Relaxed structures from a DFT study of Re on Mo's site beside an adatom of H in free-standing monolayer 2H-MoTe2

They can include metastable forms and reference structures, such as a clean host or a free molecule. Learned potentials proposed many of the starting structures, and made any amorphous part.

A slab (HMo35ReTe72, charge +2), relaxed in r2SCAN+rVV10:
109
Lattice="21.2375 0 0 -10.6187 18.3922 0 0 0 20" pbc="T T F"
Te 0.002 2.023 8.221
Te 7.084 2.049 8.167
Te 10.622 2.048 8.176
Te 14.16 2.044 8.206
Te 3.55 2.052 8.173
Te -1.766 5.096 8.195
Te 1.774 5.1 8.178
Te 5.317 5.11 8.166
Te 8.851 5.109 8.166
Te 12.387 5.105 8.177
Te 15.924 5.107 8.189
Te -3.539 8.165 8.179
Te 0.005 8.167 8.172
Te 3.546 8.167 8.17
Te 7.083 8.17 8.165
Te 10.619 8.17 8.166
Te 14.157 8.171 8.168
Te -5.313 11.239 8.17
Te -1.768 11.237 8.169
Te 1.776 11.236 8.171
Te 5.318 11.237 8.179
Te 8.848 11.234 8.176
Te 12.387 11.233 8.168
Te -7.087 14.31 8.176
Te -3.541 14.308 8.17
Te 0.007 14.309 8.178
Te 3.549 14.306 8.193
Te 7.083 14.307 8.199
Te 10.617 14.293 8.18
Te -8.863 17.385 8.212
Te -5.311 17.376 8.169
Te -1.77 17.376 8.172
Te 1.776 17.377 8.194
Te 17.689 2.038 8.25
Te 5.322 17.378 8.255
Te 8.856 17.381 8.281
Re 0.024 0.011 10.013
Mo 3.545 0.013 9.976
Mo 7.073 0.007 9.966
Mo 10.612 0.008 9.976
Mo 14.146 0.009 10.017
Mo -1.754 3.062 10.015
Mo 1.78 3.056 9.987
Mo 5.317 3.07 9.968
Mo 8.85 3.068 9.968
Mo 12.385 3.068 9.987
Mo 15.912 3.086 10.015
Mo 0.01 6.126 9.977
Mo 3.547 6.121 9.969
Mo 7.082 6.13 9.965
Mo 10.616 6.131 9.967
Mo 14.152 6.136 9.976
Mo 17.697 6.122 9.985
Mo -1.765 9.191 9.968
Mo 1.776 9.189 9.966
Mo 5.317 9.188 9.967
Mo 8.85 9.189 9.967
Mo 12.387 9.192 9.965
Mo 15.923 9.193 9.967
Mo -3.541 12.261 9.964
Mo 0.003 12.258 9.967
Mo 3.545 12.253 9.975
Mo 7.088 12.259 9.984
Mo 10.623 12.251 9.974
Mo 14.15 12.263 9.967
Mo -5.315 15.334 9.967
Mo -1.772 15.332 9.968
Mo 1.774 15.328 9.984
Mo 5.316 15.308 10.014
Mo 8.867 15.295 10.009
Mo 12.377 15.327 9.983
Mo 17.698 0.014 10.102
H 17.626 0.046 11.835
Te 0.031 2.038 11.79
Te 7.084 2.048 11.766
Te 10.605 2.05 11.776
Te 3.566 2.053 11.78
Te 14.13 2.063 11.809
Te 17.69 2.199 11.835
Te -1.751 5.141 11.79
Te 1.785 5.114 11.775
Te 5.321 5.112 11.767
Te 8.848 5.111 11.765
Te 12.377 5.121 11.774
Te 15.909 5.152 11.795
Te -3.539 8.184 11.767
Te 0.008 8.179 11.767
Te 3.546 8.168 11.763
Te 7.084 8.167 11.766
Te 10.619 8.171 11.765
Te 14.153 8.183 11.769
Te -5.31 11.241 11.761
Te -1.771 11.239 11.762
Te 1.768 11.229 11.766
Te 5.313 11.222 11.771
Te 8.856 11.219 11.772
Te 12.395 11.226 11.768
Te -7.072 14.301 11.768
Te -3.541 14.305 11.761
Te -0.009 14.299 11.767
Te 3.519 14.271 11.789
Te 7.086 14.272 11.807
Te 10.646 14.262 11.797
Te 5.185 17.292 11.832
Te 8.975 17.308 11.791
Te -8.821 17.375 11.77
Te -5.301 17.372 11.769
Te -1.781 17.373 11.766
Te 1.729 17.367 11.791

A slab (HMo35ReTe72, charge +2), relaxed in r2SCAN+rVV10:
109
Lattice="21.2375 0 0 -10.6187 18.3922 0 0 0 20" pbc="T T F"
Te 3.545 2.047 8.208
Te 7.081 2.049 8.186
Te 10.619 2.048 8.173
Te 14.158 2.05 8.185
Te 17.693 2.047 8.206
Te -1.771 5.102 8.199
Te 1.773 5.103 8.198
Te 5.316 5.106 8.188
Te 8.851 5.109 8.174
Te 12.387 5.11 8.174
Te 15.923 5.107 8.187
Te -3.544 8.17 8.18
Te 0.001 8.166 8.189
Te 3.545 8.169 8.181
Te 7.085 8.171 8.172
Te 10.619 8.171 8.175
Te 14.155 8.172 8.173
Te -5.315 11.238 8.181
Te -1.772 11.238 8.177
Te 1.773 11.238 8.176
Te 5.317 11.237 8.18
Te 8.855 11.235 8.186
Te 12.385 11.235 8.187
Te -7.085 14.306 8.2
Te -3.546 14.309 8.188
Te 0.001 14.308 8.177
Te 3.549 14.309 8.187
Te 7.088 14.306 8.198
Te 10.62 14.297 8.208
Te -5.314 17.376 8.201
Te -1.772 17.377 8.18
Te 1.773 17.377 8.179
Te 5.315 17.376 8.198
Te 0.001 2.015 8.304
Te -8.873 17.384 8.302
Te 8.875 17.384 8.302
Mo 3.566 0.019 10.028
Mo 7.081 0.008 9.986
Mo 10.62 0.009 9.973
Mo 14.158 0.007 9.984
Mo 17.672 0.02 10.026
Mo 1.803 3.083 10.027
Mo 5.317 3.067 9.996
Mo 8.854 3.069 9.976
Mo 12.385 3.069 9.975
Mo 15.923 3.068 9.995
Mo 19.435 3.081 10.027
Mo 0.001 6.121 9.994
Mo 3.545 6.127 9.986
Mo 7.086 6.133 9.976
Mo 10.619 6.129 9.972
Mo 14.153 6.133 9.975
Mo 17.693 6.129 9.985
Mo -1.775 9.194 9.976
Mo 1.776 9.194 9.976
Mo 5.319 9.19 9.974
Mo 8.85 9.189 9.976
Mo 12.389 9.19 9.976
Mo 15.921 9.191 9.974
Mo -3.543 12.26 9.976
Mo 0.001 12.261 9.972
Mo 3.545 12.259 9.975
Mo 7.086 12.257 9.985
Mo 10.62 12.253 9.996
Mo 14.153 12.257 9.986
Mo -5.315 15.33 9.995
Mo -1.77 15.332 9.976
Mo 1.772 15.332 9.975
Mo 5.319 15.331 9.993
Mo 8.853 15.292 10.027
Mo 12.387 15.293 10.028
Re 0.002 -0.002 10.137
H 0.01 0 11.818
Te 10.62 2.048 11.774
Te 3.579 2.066 11.828
Te 7.1 2.051 11.784
Te 14.139 2.052 11.782
Te 17.659 2.066 11.827
Te 0 2.192 11.818
Te 5.327 5.121 11.782
Te 8.856 5.112 11.773
Te 12.383 5.112 11.773
Te 15.912 5.122 11.782
Te -1.787 5.151 11.806
Te 1.788 5.151 11.807
Te -3.547 8.182 11.775
Te 0.001 8.186 11.775
Te 3.548 8.182 11.774
Te 7.084 8.171 11.776
Te 10.619 8.166 11.773
Te 14.155 8.171 11.776
Te -5.306 11.229 11.775
Te -1.768 11.24 11.771
Te 1.771 11.24 11.771
Te 5.308 11.229 11.773
Te 8.847 11.217 11.783
Te 12.392 11.217 11.784
Te -7.051 14.268 11.806
Te -3.529 14.3 11.777
Te 0.002 14.305 11.77
Te 3.532 14.3 11.775
Te 7.054 14.269 11.805
Te 10.619 14.259 11.827
Te -8.718 17.295 11.822
Te 8.723 17.297 11.818
Te -5.264 17.365 11.805
Te -1.758 17.373 11.774
Te 1.761 17.373 11.773
Te 5.266 17.365 11.804

A slab (HMo35ReTe72, charge +2), relaxed in r2SCAN+rVV10:
109
Lattice="21.2375 0 0 -10.6187 18.3922 0 0 0 20" pbc="T T F"
Te 0.019 2.041 7.515
Te 7.087 2.05 7.507
Te 10.617 2.048 7.505
Te 14.155 2.047 7.537
Te 3.557 2.053 7.53
Te 17.678 2.06 7.491
Te -1.769 5.088 7.542
Te 1.779 5.108 7.509
Te 5.319 5.112 7.507
Te 8.852 5.11 7.517
Te 12.385 5.11 7.506
Te 15.919 5.115 7.506
Te -3.542 8.168 7.512
Te 0 8.167 7.511
Te 3.542 8.169 7.522
Te 7.083 8.17 7.505
Te 10.619 8.17 7.507
Te 14.155 8.172 7.518
Te -5.316 11.24 7.512
Te -1.773 11.238 7.523
Te 1.77 11.237 7.51
Te 5.309 11.228 7.509
Te 8.85 11.235 7.538
Te 12.389 11.228 7.506
Te -7.096 14.314 7.541
Te -3.546 14.308 7.511
Te -0.002 14.306 7.51
Te 3.549 14.31 7.542
Te 7.07 14.283 7.493
Te 10.624 14.278 7.49
Te -8.841 17.388 7.516
Te -5.306 17.378 7.51
Te -1.773 17.375 7.522
Te 1.76 17.375 7.508
Te 5.287 17.373 7.494
Te 8.857 17.376 7.644
Mo 7.067 0.014 9.312
Mo 10.623 0.013 9.31
Re 0.113 0.066 9.328
Mo 17.575 0.078 9.328
Mo 19.471 3 9.319
Mo 1.764 3.071 9.32
Mo 5.331 3.077 9.314
Mo 8.852 3.06 9.31
Mo 12.372 3.076 9.312
Mo 15.947 3.086 9.318
Mo 0.019 6.124 9.313
Mo 3.546 6.113 9.312
Mo 7.077 6.136 9.31
Mo 10.626 6.134 9.309
Mo 14.154 6.122 9.31
Mo 17.678 6.123 9.313
Mo -5.308 9.197 9.311
Mo -1.771 9.18 9.31
Mo 1.763 9.195 9.31
Mo 5.323 9.192 9.311
Mo 8.85 9.176 9.312
Mo 12.379 9.196 9.311
Mo 3.546 12.241 9.312
Mo 14.142 12.247 9.314
Mo -3.554 12.268 9.311
Mo 0.008 12.265 9.31
Mo 7.057 12.271 9.318
Mo 10.647 12.267 9.319
Mo 8.854 15.181 9.326
Mo -5.306 15.347 9.314
Mo -1.774 15.321 9.311
Mo 1.756 15.343 9.312
Mo 5.356 15.353 9.318
Mo 12.334 15.36 9.318
Mo -7.077 18.384 9.32
Mo 3.536 18.368 9.317
Te 8.858 17.375 10.829
Te 7.09 2.05 11.116
Te 10.615 2.048 11.115
Te 0.024 2.06 11.127
Te 3.564 2.058 11.106
Te 14.147 2.051 11.094
Te -1.769 5.096 11.089
Te 1.781 5.117 11.12
Te 5.321 5.115 11.116
Te 8.852 5.11 11.101
Te 12.384 5.112 11.114
Te 15.915 5.124 11.121
Te -3.542 8.171 11.111
Te -0.001 8.171 11.111
Te 3.542 8.17 11.099
Te 7.082 8.168 11.116
Te 10.62 8.167 11.114
Te 14.156 8.172 11.103
Te -5.313 11.239 11.111
Te -1.773 11.238 11.097
Te 1.768 11.236 11.111
Te 5.303 11.222 11.117
Te 8.85 11.226 11.095
Te 12.395 11.221 11.122
Te -7.09 14.311 11.09
Te -3.543 14.306 11.112
Te -0.004 14.305 11.111
Te 3.542 14.306 11.086
Te 7.056 14.27 11.147
Te -8.823 17.382 11.126
Te -5.296 17.376 11.12
Te -1.772 17.374 11.099
Te 1.752 17.374 11.117
Te 5.267 17.368 11.146
Te 17.672 2.081 11.151
Te 10.637 14.265 11.151
H 8.998 17.456 12.51

A slab (HMo35ReTe72), relaxed in r2SCAN+rVV10:
109
Lattice="21.2375 0 0 -10.6187 18.3922 0 0 0 20" pbc="T T F"
Te 10.639 2.048 8.138
Te 3.605 2.082 8.13
Te 1.783 5.135 8.123
Te 8.869 5.12 8.129
Te 3.539 8.19 8.127
Te 7.093 8.19 8.138
Te -1.788 11.229 8.148
Te 1.752 11.233 8.14
Te 5.296 11.234 8.138
Te -0.015 14.292 8.139
Te 3.519 14.293 8.145
Te -5.28 17.369 8.123
Te -1.756 17.362 8.127
Te 1.758 17.361 8.138
Te 7.111 2.039 8.154
Te 14.172 2.044 8.16
Te 17.715 2.018 8.209
Te -1.75 5.047 8.19
Te 5.321 5.139 8.155
Te 12.407 5.115 8.152
Te 15.948 5.09 8.187
Te -0.009 8.147 8.179
Te -3.542 8.153 8.17
Te 10.634 8.187 8.152
Te 14.163 8.177 8.158
Te -5.329 11.248 8.17
Te 8.856 11.252 8.16
Te 12.382 11.266 8.187
Te -3.568 14.311 8.179
Te 7.051 14.28 8.178
Te 10.604 14.333 8.21
Te -7.123 14.352 8.189
Te 5.273 17.358 8.178
Te 8.778 17.33 8.253
Te 0.079 1.935 8.402
Te -8.904 17.493 8.401
Mo 5.346 3.086 9.937
Mo 8.882 3.082 9.928
Mo 12.402 3.067 9.943
Mo 10.628 6.136 9.938
Mo 3.524 6.176 9.938
Mo 7.111 6.151 9.928
Mo 1.781 9.199 9.939
Mo 5.305 9.198 9.93
Mo 8.857 9.207 9.943
Mo -0.016 12.252 9.939
Mo 3.521 12.251 9.936
Mo -1.762 15.335 9.938
Mo 1.752 15.316 9.936
Mo -3.508 18.356 9.938
Mo -0.001 18.387 9.93
Mo 3.747 0.107 9.979
Mo 15.931 3.04 9.983
Mo 19.447 3.056 10.031
Mo 1.966 3.191 9.98
Mo -3.513 6.114 9.975
Mo 0.019 6.087 9.97
Mo 14.166 6.137 9.957
Mo -1.782 9.196 9.954
Mo 12.398 9.2 9.957
Mo 15.923 9.193 9.959
Mo 7.056 12.229 9.952
Mo -7.08 12.293 9.975
Mo -3.546 12.25 9.954
Mo 10.599 12.277 9.983
Mo 5.266 15.302 9.963
Mo 8.784 15.275 10.017
Mo 12.372 15.314 10.031
Mo -5.338 15.365 9.97
Mo 3.5 18.388 9.952
Mo 7.001 18.363 10.017
Re 10.374 18.251 10.189
Te 7.122 2.046 11.712
Te 10.626 2.044 11.726
Te 0.135 2.106 11.712
Te 5.334 5.145 11.712
Te 8.861 5.116 11.73
Te 12.389 5.111 11.738
Te 0.005 8.171 11.729
Te 3.547 8.195 11.741
Te 7.083 8.18 11.727
Te 10.622 8.174 11.738
Te -1.775 11.237 11.748
Te 1.753 11.234 11.734
Te 5.279 11.215 11.738
Te -3.54 14.311 11.729
Te -0.014 14.293 11.734
Te 3.493 14.278 11.744
Te -1.748 17.366 11.74
Te 1.733 17.356 11.738
Te -8.726 17.457 11.711
Te 14.136 2.038 11.756
Te 17.673 2.03 11.813
Te 3.65 2.107 11.798
Te -1.753 5.108 11.797
Te 15.93 5.107 11.755
Te 1.816 5.174 11.802
Te -3.539 8.172 11.755
Te 14.16 8.175 11.757
Te -5.311 11.241 11.755
Te 8.833 11.223 11.757
Te 12.388 11.243 11.755
Te 6.992 14.22 11.775
Te -7.071 14.32 11.797
Te 10.595 14.291 11.813
Te 5.192 17.338 11.775
Te -5.23 17.377 11.801
H 10.304 18.208 11.843
Te 8.538 17.191 11.877

A slab (HMo35ReTe72), relaxed in r2SCAN+rVV10:
109
Lattice="21.2375 0 0 -10.6187 18.3922 0 0 0 20" pbc="T T F"
Te 7.084 2.045 7.63
Te 10.625 2.041 7.643
Te 14.166 2.041 7.647
Te 17.707 2.046 7.641
Te 3.549 2.081 7.599
Te 1.768 5.115 7.642
Te 5.313 5.119 7.646
Te 8.854 5.111 7.64
Te 12.395 5.108 7.646
Te 3.541 8.18 7.649
Te 7.082 8.178 7.645
Te 8.851 11.24 7.649
Te -5.317 17.37 7.636
Te -1.768 17.369 7.641
Te 1.775 17.37 7.648
Te 0.018 2.002 7.717
Te -1.757 5.096 7.657
Te 15.937 5.107 7.658
Te -3.536 8.172 7.659
Te 0.001 8.174 7.664
Te 10.623 8.177 7.654
Te 14.163 8.174 7.652
Te -5.315 11.247 7.669
Te -1.772 11.241 7.658
Te 1.77 11.242 7.654
Te 5.315 11.245 7.659
Te 12.392 11.24 7.652
Te -7.097 14.315 7.67
Te -3.55 14.307 7.655
Te -0.001 14.305 7.656
Te 3.546 14.306 7.654
Te 7.088 14.306 7.654
Te 10.628 14.307 7.684
Te -8.88 17.373 7.675
Te 5.321 17.367 7.653
Te 8.878 17.369 7.686
Mo 7.078 0.005 9.426
Mo 10.619 -0.002 9.439
Mo 14.166 0 9.443
Mo 17.708 0.01 9.438
Mo 3.523 0.054 9.368
Mo 1.827 3.085 9.443
Mo 5.313 3.061 9.425
Mo 8.851 3.067 9.432
Mo 12.395 3.064 9.44
Mo 15.937 3.055 9.445
Mo 3.534 6.136 9.441
Mo 7.088 6.135 9.438
Mo 10.623 6.126 9.44
Mo 14.16 6.13 9.446
Mo 1.777 9.2 9.45
Mo 5.315 9.193 9.445
Mo 8.846 9.198 9.444
Mo 12.396 9.197 9.448
Mo 10.618 12.241 9.449
Mo 3.538 12.265 9.449
Mo -1.776 15.333 9.443
Mo 1.775 15.33 9.445
Mo 19.453 3.059 9.457
Mo -3.526 6.124 9.452
Mo 0.007 6.122 9.452
Mo -1.771 9.199 9.454
Mo 15.928 9.19 9.452
Mo -3.536 12.269 9.454
Mo 0.001 12.26 9.45
Mo 7.091 12.267 9.452
Mo 14.142 12.268 9.46
Mo -5.322 15.325 9.45
Mo 5.32 15.322 9.451
Mo 8.845 15.323 9.472
Mo -8.858 15.351 9.497
Re 10.624 18.322 9.495
Te 0.029 2.022 11.2
Te 3.559 2.032 11.239
Te 7.08 2.043 11.222
Te 10.618 2.044 11.23
Te 14.16 2.042 11.237
Te 1.783 5.111 11.249
Te 5.314 5.104 11.223
Te 8.851 5.104 11.233
Te 12.39 5.105 11.237
Te 15.932 5.103 11.237
Te -3.537 8.17 11.246
Te 0.005 8.175 11.242
Te 3.546 8.173 11.241
Te 7.082 8.17 11.24
Te 10.62 8.169 11.234
Te 14.16 8.17 11.246
Te -5.31 11.241 11.243
Te -1.768 11.243 11.249
Te 1.772 11.242 11.246
Te 5.313 11.238 11.238
Te 8.849 11.231 11.25
Te -3.543 14.318 11.244
Te -0.002 14.312 11.237
Te 3.54 14.308 11.243
Te -5.354 17.4 11.202
Te -1.782 17.379 11.232
Te 1.771 17.375 11.237
Te 5.32 17.371 11.239
Te 17.696 2.037 11.256
Te -1.761 5.102 11.252
Te 12.384 11.232 11.254
Te -7.071 14.307 11.263
Te 7.072 14.298 11.26
Te 10.609 14.284 11.264
Te 8.863 17.358 11.263
Te -8.937 17.34 11.368
H 10.865 16.678 12.401

A slab (HMo35ReTe72, net moment 2 μB), relaxed in r2SCAN+rVV10:
109
Lattice="21.2375 0 0 -10.6187 18.3922 0 0 0 20" pbc="T T F"
Te -1.77 5.187 8.111
Te -8.793 17.336 8.13
Te 3.544 2.038 8.166
Te 7.09 2.048 8.16
Te 10.631 2.048 8.184
Te 14.18 2.03 8.223
Te 1.757 5.1 8.173
Te 5.31 5.106 8.172
Te 8.858 5.111 8.171
Te 12.405 5.097 8.195
Te 15.948 5.091 8.212
Te -3.546 8.185 8.18
Te 0.006 8.189 8.171
Te 3.548 8.172 8.165
Te 7.088 8.175 8.171
Te 10.623 8.172 8.18
Te 14.16 8.167 8.177
Te -5.31 11.24 8.169
Te -1.772 11.245 8.16
Te 1.769 11.238 8.161
Te 5.322 11.244 8.188
Te 12.387 11.236 8.177
Te 8.851 11.252 8.197
Te -7.076 14.295 8.182
Te -3.537 14.302 8.16
Te -0.004 14.303 8.172
Te 3.53 14.289 8.196
Te 7.082 14.331 8.223
Te 10.616 14.315 8.204
Te 5.259 17.337 8.235
Te -5.296 17.369 8.171
Te -1.771 17.369 8.161
Te 1.754 17.368 8.197
Te -0.034 1.994 8.285
Te 17.741 1.991 8.333
Te 8.855 17.436 8.364
Mo 7.09 0.006 9.958
Mo 10.591 -0.001 9.974
Mo 1.806 3.066 9.973
Mo 5.32 3.051 9.959
Mo 8.85 3.068 9.967
Mo 12.394 3.054 9.995
Mo 15.915 3.076 10.031
Mo -1.745 3.294 10.003
Mo -0.016 6.148 9.967
Mo 3.532 6.13 9.959
Mo 7.085 6.13 9.963
Mo 10.623 6.128 9.974
Mo 14.169 6.139 9.985
Mo -3.506 6.152 9.984
Mo -5.317 9.207 9.97
Mo -1.768 9.216 9.962
Mo 1.781 9.205 9.958
Mo 5.317 9.188 9.967
Mo 8.852 9.194 9.974
Mo 12.393 9.194 9.973
Mo 3.525 12.238 9.974
Mo -3.537 12.265 9.96
Mo -0.004 12.256 9.961
Mo 7.08 12.273 9.996
Mo 10.639 12.26 9.986
Mo 14.161 12.251 9.97
Mo -8.823 15.349 9.985
Mo -5.294 15.32 9.962
Mo -1.778 15.326 9.961
Mo 1.748 15.313 9.982
Mo 5.267 15.295 10.026
Mo 8.87 15.298 10.031
Re -10.397 18.29 10.003
Mo -7.078 18.372 9.966
Mo 3.495 18.371 10.025
Mo 6.92 18.293 10.153
Te 0 2.013 11.705
Te 5.307 5.104 11.747
Te 8.997 17.39 11.746
Te 3.558 2.041 11.764
Te 7.084 2.045 11.759
Te 10.604 2.044 11.771
Te 14.146 2.044 11.814
Te 17.769 2.144 11.782
Te 1.767 5.11 11.757
Te 8.848 5.109 11.763
Te 12.393 5.113 11.773
Te 15.942 5.141 11.789
Te -3.539 8.206 11.763
Te 0.011 8.197 11.751
Te 3.541 8.168 11.755
Te 7.082 8.167 11.764
Te 10.622 8.171 11.767
Te 14.162 8.182 11.773
Te -5.302 11.245 11.764
Te -1.772 11.246 11.76
Te 1.755 11.225 11.765
Te 5.306 11.223 11.768
Te 8.858 11.234 11.773
Te 12.401 11.229 11.775
Te 3.483 14.241 11.79
Te -7.055 14.291 11.762
Te -3.536 14.301 11.761
Te -0.026 14.29 11.763
Te 7.077 14.295 11.813
Te 10.658 14.286 11.798
Te -8.746 17.338 11.837
Te -5.286 17.369 11.751
Te -1.789 17.364 11.764
Te 1.689 17.353 11.789
Te -1.747 5.227 11.856
Te 5.066 17.225 11.889
H 6.828 18.244 11.861

A slab (HMo35ReTe72), relaxed in r2SCAN+rVV10:
109
Lattice="21.2375 0 0 -10.6187 18.3922 0 0 0 20" pbc="T T F"
Te -8.759 17.326 8.101
Te 3.542 2.013 8.2
Te 7.085 2.041 8.176
Te 10.617 2.046 8.208
Te 14.143 2.033 8.247
Te -1.78 5.132 8.176
Te 1.765 5.078 8.184
Te 5.306 5.098 8.192
Te 8.848 5.114 8.194
Te 12.383 5.107 8.205
Te 15.921 5.101 8.247
Te -3.544 8.174 8.191
Te 0.005 8.159 8.198
Te 3.549 8.166 8.187
Te 7.084 8.18 8.184
Te 10.616 8.182 8.197
Te 14.151 8.176 8.201
Te -5.304 11.233 8.188
Te -1.762 11.231 8.184
Te 1.779 11.23 8.177
Te 12.388 11.247 8.185
Te 5.328 11.251 8.2
Te 8.855 11.269 8.22
Te -7.07 14.297 8.215
Te -3.524 14.289 8.173
Te 0.008 14.294 8.191
Te 3.552 14.304 8.225
Te 10.624 14.338 8.21
Te 7.103 14.352 8.219
Te -5.275 17.355 8.184
Te -1.764 17.359 8.183
Te 1.75 17.363 8.198
Te -0.054 1.993 8.316
Te 17.657 2.044 8.281
Te 5.281 17.374 8.27
Te 8.89 17.507 8.432
Mo 7.098 0.001 9.977
Mo 5.323 3.044 9.979
Mo 1.786 3.06 9.994
Mo 8.835 3.066 9.986
Mo 12.373 3.075 10.015
Mo 19.377 3.175 10.033
Mo 0 6.105 9.988
Mo 3.528 6.118 9.979
Mo 7.075 6.139 9.982
Mo 10.616 6.136 9.993
Mo 14.133 6.145 10.006
Mo -3.513 6.157 10.006
Mo -5.306 9.198 9.989
Mo -1.774 9.195 9.982
Mo 1.782 9.195 9.977
Mo 5.321 9.195 9.983
Mo 8.845 9.2 9.989
Mo 12.382 9.214 9.99
Mo 0.011 12.245 9.979
Mo 3.536 12.237 9.989
Mo 14.161 12.238 9.987
Mo -3.53 12.259 9.979
Mo 7.077 12.3 10.007
Mo 10.654 12.285 10
Mo -5.267 15.315 9.98
Mo -1.771 15.31 9.979
Mo 1.754 15.326 9.998
Mo 5.319 15.314 10.037
Mo 8.876 15.303 10.04
Mo -8.831 15.379 10.001
Re -10.268 18.302 10.018
Mo -7.067 18.319 9.984
Mo -0.017 18.379 9.992
Mo 3.465 18.367 10.039
Mo 15.891 3.066 10.058
Mo 17.539 0.048 10.167
Te -0.018 2.005 11.717
Te 9.009 17.459 11.702
Te 3.557 2.014 11.771
Te 7.078 2.037 11.783
Te 10.591 2.041 11.786
Te 14.107 2.039 11.829
Te 1.775 5.088 11.789
Te 5.304 5.097 11.766
Te 8.837 5.113 11.778
Te 12.37 5.123 11.804
Te -1.756 5.181 11.84
Te 15.913 5.159 11.8
Te -3.538 8.198 11.793
Te 0.011 8.171 11.764
Te 3.545 8.164 11.77
Te 7.079 8.175 11.784
Te 10.613 8.184 11.783
Te 14.15 8.194 11.787
Te -5.297 11.239 11.781
Te -1.762 11.233 11.775
Te 1.768 11.22 11.784
Te 5.315 11.233 11.784
Te 12.399 11.243 11.799
Te 8.86 11.253 11.776
Te -7.051 14.293 11.763
Te -3.524 14.288 11.785
Te -0.011 14.282 11.779
Te 3.511 14.26 11.79
Te 7.1 14.316 11.839
Te 10.657 14.311 11.818
Te 1.691 17.347 11.82
Te -5.266 17.354 11.775
Te -1.781 17.353 11.78
H 17.422 0.069 11.872
Te 17.692 2.227 11.887
Te -8.715 17.325 11.899
Te 5.103 17.265 11.877

A slab (HMo35ReTe72, charge +1, net moment 1 μB), relaxed in r2SCAN+rVV10:
109
Lattice="21.2375 0 0 -10.6187 18.3922 0 0 0 20" pbc="T T F"
Te -8.799 17.353 8.144
Te -0.011 2.011 8.248
Te 3.554 2.038 8.169
Te 7.09 2.047 8.158
Te 10.621 2.048 8.178
Te 14.151 2.037 8.216
Te -1.771 5.113 8.171
Te 1.773 5.093 8.166
Te 5.316 5.108 8.164
Te 8.852 5.114 8.166
Te 12.387 5.106 8.179
Te 15.922 5.102 8.202
Te -3.541 8.167 8.171
Te 0.005 8.164 8.168
Te 3.549 8.169 8.163
Te 7.086 8.178 8.16
Te 10.618 8.177 8.167
Te 14.154 8.173 8.17
Te -5.308 11.234 8.164
Te -1.766 11.233 8.162
Te 1.776 11.233 8.159
Te 5.323 11.245 8.174
Te 12.387 11.241 8.162
Te 8.851 11.254 8.185
Te -7.077 14.301 8.18
Te -3.533 14.299 8.157
Te 0.005 14.301 8.17
Te 3.547 14.303 8.197
Te 7.089 14.332 8.195
Te 10.617 14.319 8.184
Te -5.289 17.367 8.162
Te -1.767 17.368 8.163
Te 1.758 17.371 8.184
Te 5.285 17.37 8.24
Te 17.677 2.039 8.255
Te 8.862 17.451 8.346
Mo 7.088 0.006 9.958
Mo 10.603 -0.001 9.971
Mo -1.794 3.119 10.009
Mo 1.799 3.062 9.975
Mo 5.324 3.06 9.959
Mo 8.845 3.07 9.963
Mo 12.378 3.071 9.989
Mo 15.902 3.078 10.023
Mo -3.527 6.137 9.98
Mo 0.007 6.118 9.966
Mo 3.54 6.123 9.958
Mo 7.082 6.137 9.959
Mo 10.617 6.135 9.966
Mo 14.145 6.141 9.977
Mo -5.31 9.195 9.963
Mo -1.769 9.192 9.959
Mo 1.778 9.192 9.956
Mo 5.32 9.194 9.96
Mo 8.849 9.196 9.964
Mo 12.386 9.204 9.963
Mo 3.538 12.241 9.968
Mo 14.156 12.25 9.962
Mo -3.537 12.259 9.957
Mo 0.006 12.251 9.958
Mo 7.079 12.283 9.982
Mo 10.639 12.27 9.973
Mo -5.292 15.325 9.959
Mo -1.772 15.321 9.959
Mo 1.758 15.326 9.978
Mo 5.312 15.313 10.013
Mo 8.864 15.298 10.01
Mo -8.842 15.352 9.977
Re -10.422 18.351 9.999
Mo -7.062 18.373 9.966
Mo 3.492 18.379 10.017
Mo 17.578 0.025 10.121
Te 0.023 2.026 11.743
Te 8.977 17.394 11.727
H 17.448 0.045 11.839
Te 3.57 2.039 11.762
Te 7.085 2.045 11.76
Te 10.598 2.047 11.769
Te 14.12 2.051 11.806
Te 17.699 2.209 11.842
Te 1.783 5.105 11.765
Te 5.316 5.109 11.752
Te 8.845 5.115 11.758
Te 12.375 5.123 11.775
Te -1.751 5.16 11.797
Te 15.912 5.154 11.784
Te -3.538 8.189 11.764
Te 0.01 8.175 11.751
Te 3.547 8.168 11.751
Te 7.082 8.174 11.761
Te 10.617 8.18 11.76
Te 14.153 8.189 11.764
Te -5.304 11.238 11.756
Te -1.768 11.235 11.753
Te 1.766 11.222 11.76
Te 5.313 11.228 11.764
Te 8.858 11.239 11.759
Te 12.397 11.236 11.769
Te -7.061 14.295 11.752
Te -3.533 14.296 11.758
Te -0.014 14.289 11.76
Te 3.509 14.26 11.775
Te 7.09 14.296 11.81
Te 10.649 14.292 11.79
Te -8.758 17.348 11.816
Te -5.28 17.365 11.758
Te -1.782 17.363 11.76
Te 1.702 17.356 11.793
Te 5.121 17.265 11.856
